Relaxed point defects in Ac4TeO5 (P-3m1)

Each is one defect in a periodic cell, named by the atoms that it adds and removes. Nearby atoms may have rearranged, and its site needn't be the most stable one. Unless it was free, the lattice is the bulk crystal's, which may come from another functional.

One interstitial O atom (Ac64O81Te16, charge -2), relaxed in r2SCAN:
161
Lattice="0 0 14.0714 16.803 0 0 8.4015 14.5518 0" pbc="T T T"
O 0 0 0.015
O 6.335 3.658 0.007
O 10.467 3.656 0.007
O 8.4 7.237 0.008
Ac 8.401 2.429 1.493
Ac 4.252 2.455 1.485
Ac 12.55 2.455 1.485
Ac 6.305 6.061 1.493
Ac 10.497 6.061 1.493
Ac 14.705 6.056 1.475
Ac 18.899 6.055 1.475
Ac 8.401 9.641 1.485
Ac 12.597 9.708 1.476
Ac 16.803 9.701 1.472
Ac 21.008 9.708 1.476
Ac 14.693 13.34 1.476
Ac 18.911 13.34 1.476
Ac 16.802 2.322 1.581
Ac 10.411 13.392 1.582
Ac 23.193 13.391 1.582
O 2.212 1.278 2.035
O 14.589 1.277 2.035
O 8.401 11.996 2.035
O 6.321 1.208 2.141
O 10.481 1.208 2.141
O 4.206 4.87 2.141
O 12.595 4.871 2.141
O 16.802 4.877 2.092
O 6.286 8.473 2.141
O 10.515 8.472 2.141
O 14.706 8.491 2.127
O 18.899 8.491 2.128
O 12.623 12.113 2.092
O 16.802 12.122 2.128
O 20.981 12.114 2.092
O 8.401 4.85 2.164
O -0.001 0 3.386
O 4.219 2.436 3.966
O 8.401 2.429 3.992
O 12.583 2.436 3.966
O 16.802 2.652 4.014
O 6.304 6.061 3.992
O 10.497 6.061 3.992
O 14.68 6.085 3.971
O 18.923 6.083 3.971
O 8.401 9.679 3.967
O 12.61 9.671 3.971
O 16.803 9.701 3.974
O 20.996 9.673 3.971
O 10.698 13.227 4.015
O 22.907 13.225 4.015
O 14.73 13.347 3.971
O 18.875 13.347 3.971
Ac 1.956 1.131 4.571
Ac 14.846 1.13 4.571
Ac 14.698 8.487 4.638
Ac 18.907 8.487 4.638
Ac 16.802 12.132 4.638
Ac 8.401 12.293 4.571
Ac 6.28 1.215 4.653
Ac 10.522 1.215 4.653
Ac 4.191 4.832 4.653
Ac 12.61 4.833 4.653
Ac 8.401 4.851 4.662
Ac 16.802 4.921 4.658
Ac 6.312 8.506 4.653
Ac 10.49 8.506 4.653
Ac 12.662 12.092 4.658
Ac 20.943 12.092 4.658
Te 4.179 0.002 7.034
Te 12.622 0.002 7.035
Te 2.091 3.619 7.035
Te 6.298 3.636 7.042
Te 10.504 3.637 7.043
Te 14.71 3.619 7.034
Te 8.401 7.278 7.043
Te 12.604 7.277 7.036
Te 21.001 7.277 7.036
Te 6.313 10.931 7.035
Te 10.489 10.93 7.034
Te 16.802 14.549 7.037
Te 0 0 7.125
Te 16.802 7.308 7.055
Te 14.73 10.897 7.054
Te 18.875 10.897 7.055
Ac 4.195 2.422 9.419
Ac 8.4 2.422 9.421
Ac 12.606 2.421 9.418
Ac 16.802 2.424 9.448
Ac 6.298 6.063 9.421
Ac 10.503 6.063 9.421
Ac 14.708 6.056 9.417
Ac 18.896 6.056 9.417
Ac 8.401 9.705 9.418
Ac 12.599 9.708 9.417
Ac 16.802 9.7 9.431
Ac 21.005 9.708 9.417
Ac 10.501 13.338 9.448
Ac 14.693 13.335 9.417
Ac 18.91 13.335 9.417
Ac 23.104 13.338 9.448
O 2.108 1.217 10.121
O 6.3 1.206 10.083
O 10.5 1.206 10.083
O 14.693 1.217 10.121
O 16.802 4.846 10.108
O 4.194 4.854 10.083
O 8.401 4.85 10.081
O 12.607 4.854 10.083
O 6.294 8.491 10.083
O 10.507 8.491 10.083
O 14.7 8.487 10.087
O 18.904 8.487 10.086
O 8.401 12.116 10.121
O 12.597 12.128 10.108
O 16.802 12.128 10.086
O 21.007 12.128 10.108
O 4.216 2.434 11.926
O 8.401 2.425 11.916
O 12.586 2.434 11.925
O 6.3 6.063 11.917
O 10.501 6.063 11.917
O 14.707 6.072 11.918
O 18.898 6.073 11.918
O 8.401 9.683 11.925
O 12.613 9.7 11.918
O 16.802 9.701 11.925
O 20.992 9.701 11.918
O 14.708 13.33 11.918
O 18.897 13.329 11.918
O 16.802 2.415 11.956
O 10.493 13.344 11.956
O 23.112 13.343 11.956
Ac 2.119 1.224 12.622
Ac 6.3 1.196 12.581
Ac 10.502 1.196 12.58
Ac 14.682 1.224 12.622
Ac 16.802 4.833 12.618
Ac 4.186 4.859 12.581
Ac 8.401 4.85 12.586
Ac 12.616 4.858 12.58
Ac 6.286 8.497 12.58
Ac 10.515 8.497 12.58
Ac 14.702 8.488 12.582
Ac 18.903 8.488 12.581
Ac 8.401 12.103 12.622
Ac 12.586 12.135 12.618
Ac 16.802 12.126 12.581
Ac 21.018 12.135 12.618
O 4.266 0.008 14.011
O 8.401 0.001 14.049
O 12.534 0.009 14.01
O 2.139 3.692 14.01
O 14.661 3.69 14.011
O 4.201 7.275 14.049
O 12.6 7.274 14.049
O 6.275 10.85 14.011
O 10.527 10.851 14.009
O 16.802 7.295 14.056
O 14.719 10.904 14.057
O 18.885 10.903 14.057
